Relaxed crystal structures

B2AsP (Pca21), relaxed in r2SCAN+rVV10:
{"group": "Pca2_1", "cell": {"a": 5.676, "b": 6.559, "c": 10.792}, "sites": [["P", "4a", 0.7501, 0.8754, 0], ["As", "4a", 0.7499, 0.3744, 0.0004], ["As", "4a", 0.0827, 0.8749, 0.2493], ["P", "4a", 0.086, 0.3751, 0.249], ["B", "4a", 0.7442, 0.8662, 0.1815], ["B", "4a", 0.7576, 0.3838, 0.1911], ["B", "4a", 0.0762, 0.8843, 0.4421], ["B", "4a", 0.0909, 0.366, 0.4332]]}

B2AsP (Cmmm), relaxed in r2SCAN+rVV10:
{"group": "Cmmm", "cell": {"a": 7.939, "b": 8.168, "c": 3.276}, "sites": [["P", "4g", 0.1788, 0, 0], ["B", "4h", 0.3143, 0, 0.5], ["B", "4i", 0, 0.1699, 0], ["As", "4j", 0, 0.3164, 0.5]]}
